Relaxed structures from a DFT study of one Zn atom on free-standing monolayer 1T-PtSe2 with two Se vacancies, one in each face and as close as they can be

They can include metastable forms and reference structures, such as a clean host or a free molecule. Learned potentials proposed many of the starting structures, and made any amorphous part.

A slab (Pt16Se30Zn), relaxed in r2SCAN+rVV10:
47
Lattice="14.737 0 0 -7.3685 12.7626 0 0 0 17" pbc="T T F"
Se 11.857 2.675 7.099
Se 8.243 8.934 7.099
Se 0.868 2.645 7.229
Se 4.603 2.66 7.225
Se 8.261 2.656 7.206
Se 6.428 5.829 7.206
Se 10.119 5.845 7.196
Se -0.913 5.852 7.175
Se 2.774 5.864 7.208
Se -2.759 9.05 7.175
Se 0.947 9.058 7.179
Se 4.652 9.115 7.223
Se -4.647 12.195 7.229
Se -0.905 12.236 7.209
Se 2.849 12.237 7.223
Pt 2.733 1.581 8.518
Pt 6.422 1.591 8.549
Pt 10.131 1.596 8.534
Pt 0.919 4.802 8.525
Pt 4.587 4.77 8.549
Pt 8.281 4.783 8.529
Pt 11.976 4.773 8.495
Pt -0.909 7.986 8.493
Pt 2.793 8.013 8.516
Pt 6.446 7.978 8.533
Pt 10.12 7.988 8.495
Pt -2.753 11.161 8.525
Pt 0.965 11.178 8.517
Pt -0.985 1.738 8.593
Pt -6.359 11.043 8.593
Pt 4.671 11.207 8.598
Zn 0.712 0.412 9.631
Se 10.136 3.729 9.843
Se -2.746 6.925 9.825
Se 0.925 6.949 9.842
Se 8.295 6.917 9.843
Se -0.89 10.093 9.843
Se 4.561 0.512 9.869
Se 8.288 0.532 9.859
Se 12.008 0.576 9.865
Se 2.722 3.698 9.869
Se 6.44 3.72 9.877
Se -0.914 3.84 9.901
Se 4.603 6.915 9.858
Se -4.502 10.055 9.901
Se 2.758 10.103 9.862
Se 6.5 10.113 9.865

A slab (Pt16Se30Zn), relaxed in r2SCAN+rVV10:
47
Lattice="14.737 0 0 -7.3685 12.7626 0 0 0 17" pbc="T T F"
Se -4.374 12.406 6.671
Se 0.886 2.695 6.881
Se 4.756 2.745 6.919
Se 8.35 2.649 7.035
Se 11.983 2.649 7.034
Se 10.135 5.842 7.021
Se -0.932 5.874 6.968
Se 2.781 5.89 7.008
Se -2.783 9.046 6.956
Se 0.944 9.065 7.01
Se -0.876 12.263 6.973
Se 6.485 5.899 7.063
Se 8.272 9.059 7.068
Se 2.928 12.211 7.125
Se 4.644 9.116 7.171
Pt 2.791 1.692 8.116
Zn -6.395 12.627 8.129
Pt -2.813 11.215 8.214
Pt -0.851 1.615 8.293
Pt 6.462 1.607 8.327
Pt -2.742 4.789 8.33
Pt 0.908 4.794 8.273
Pt 4.618 4.799 8.332
Pt -4.594 7.982 8.331
Pt -0.931 8.004 8.296
Pt 0.939 11.186 8.343
Pt 10.214 1.594 8.407
Pt 8.316 4.782 8.366
Pt 2.762 7.998 8.378
Pt 6.447 7.968 8.462
Pt 4.615 11.164 8.618
Pt 7.793 10.419 8.967
Se 4.518 0.573 9.541
Se 2.73 3.683 9.573
Se -0.881 3.764 9.636
Se -2.743 6.937 9.643
Se -4.621 10.15 9.616
Se -0.986 10.139 9.605
Se 8.309 0.54 9.68
Se 12.134 0.589 9.729
Se 6.452 3.72 9.675
Se 10.165 3.734 9.693
Se 0.88 6.922 9.653
Se 4.571 6.883 9.726
Se 8.331 6.891 9.716
Se 2.647 10.062 9.768
Se 5.955 9.922 10.329

A slab (Pt16Se30Zn), relaxed in r2SCAN+rVV10:
47
Lattice="14.737 0 0 -7.3685 12.7626 0 0 0 17" pbc="T T F"
Se 1.014 2.719 6.867
Se 2.819 5.833 6.945
Se -4.639 12.199 6.946
Se 4.71 2.705 6.968
Se 6.512 5.841 7.047
Se -2.765 9.029 6.995
Se 0.931 9.047 6.977
Se 8.291 9.033 7.022
Se 4.693 9.117 7.028
Se -0.911 12.232 7.021
Se 8.37 2.656 7.143
Se -0.948 5.826 7.054
Se 10.163 5.789 7.119
Se 2.821 12.255 7.146
Se 12.178 2.482 7.622
Pt 2.8 1.578 8.198
Zn 0.248 0.864 8.35
Pt 0.968 4.796 8.298
Pt 4.628 4.774 8.335
Pt -0.913 7.984 8.325
Pt 2.796 7.976 8.277
Pt -6.435 11.211 8.327
Pt -2.791 11.164 8.301
Pt 6.437 1.586 8.37
Pt 8.306 4.786 8.446
Pt -4.604 7.993 8.353
Pt 6.489 8.009 8.377
Pt 0.926 11.15 8.359
Pt -2.726 4.814 8.52
Pt 4.598 11.102 8.501
Pt 10.097 1.541 8.59
Se 4.523 0.524 9.611
Se 2.77 3.659 9.596
Se 0.962 6.934 9.621
Se 4.613 6.921 9.643
Pt 13.174 1.874 9.706
Se 6.43 3.713 9.72
Se 8.307 6.942 9.724
Se -2.754 6.997 9.701
Se 2.677 10.001 9.695
Se -4.558 10.105 9.678
Se -0.933 10.088 9.664
Se 6.532 10.166 9.684
Se 8.184 0.472 9.754
Se 10.115 3.748 9.869
Se -0.738 4.079 9.925
Se 11.602 0.152 10.133

A slab (Pt16Se30Zn), relaxed in r2SCAN+rVV10:
47
Lattice="14.737 0 0 -7.3685 12.7626 0 0 0 17" pbc="T T F"
Se 1.262 2.884 6.85
Se 11.574 2.828 6.893
Se -0.939 5.873 7.197
Zn -0.954 2.205 7.302
Se 4.667 2.682 7.336
Se 2.811 5.918 7.299
Se -2.819 9.044 7.317
Se 0.923 9.056 7.303
Se -4.81 12.238 7.336
Se 2.848 12.194 7.342
Se 8.206 2.65 7.378
Se 6.458 5.895 7.398
Se 10.086 5.89 7.359
Se 4.66 9.1 7.428
Se -0.967 12.248 7.358
Se 8.261 9.114 7.498
Pt 2.617 1.606 8.528
Pt 11.974 4.735 8.511
Pt 0.936 4.786 8.473
Pt 10.177 1.599 8.577
Pt -0.939 7.974 8.589
Pt -2.872 11.185 8.621
Pt 0.919 11.174 8.637
Pt 6.406 1.584 8.73
Pt 4.583 4.785 8.673
Pt 8.277 4.784 8.698
Pt 2.765 8.001 8.667
Pt 10.125 7.97 8.716
Pt 6.455 8.023 8.789
Pt 4.627 11.187 8.796
Pt 8.175 11.273 8.806
Pt -0.257 0.898 9.223
Se -0.821 3.532 9.762
Se 4.404 0.551 9.943
Se 12.186 0.581 9.879
Se 2.675 3.698 9.88
Se 10.182 3.697 9.919
Se -2.709 6.817 9.927
Se 0.874 6.857 9.907
Se -0.969 10.106 9.932
Se 8.358 0.531 9.982
Se 6.419 3.725 10.03
Se 4.575 6.911 10.022
Se 2.709 10.113 9.996
Se -4.67 10.151 9.973
Se 8.302 6.894 10.069
Se 6.429 10.163 10.15

A slab (Pt16Se30Zn), relaxed in r2SCAN+rVV10:
47
Lattice="14.737 0 0 -7.3685 12.7626 0 0 0 17" pbc="T T F"
Se 11.616 2.753 6.922
Se -0.897 5.829 7.244
Se 2.78 5.837 7.312
Se 6.455 5.86 7.336
Se 10.098 5.896 7.31
Se -2.802 9.052 7.283
Se 0.918 9.05 7.277
Se 4.643 9.106 7.315
Se 8.267 9.066 7.324
Se -0.94 12.245 7.347
Se 2.801 12.239 7.283
Se -4.739 12.277 7.326
Se 0.887 2.553 7.412
Se 8.27 2.646 7.374
Se 4.659 2.66 7.372
Zn 12.746 0.695 7.492
Pt 11.987 4.717 8.514
Pt 2.762 1.613 8.603
Pt 10.146 1.603 8.631
Pt 0.917 4.763 8.61
Pt -0.933 7.971 8.581
Pt 2.776 7.992 8.603
Pt -2.84 11.184 8.607
Pt 0.933 11.165 8.623
Pt 4.67 11.209 8.645
Pt 6.451 1.588 8.712
Pt 4.605 4.781 8.671
Pt 8.291 4.798 8.662
Pt 6.454 8.029 8.672
Pt 10.111 8.009 8.651
Pt 8.146 11.314 8.654
Pt -0.285 1.28 9.119
Se -0.91 3.578 9.837
Se 10.175 3.719 9.923
Se -2.744 6.842 9.887
Se 0.908 6.914 9.912
Se -0.955 10.097 9.916
Se -4.711 10.195 9.907
Se 4.536 0.513 9.987
Se 8.356 0.509 10.002
Se 2.738 3.706 9.979
Se 6.457 3.736 10.017
Se 4.6 6.935 9.959
Se 8.286 6.932 9.985
Se 2.738 10.082 9.954
Se 6.444 10.173 9.98
Se 12.172 0.5 10.078
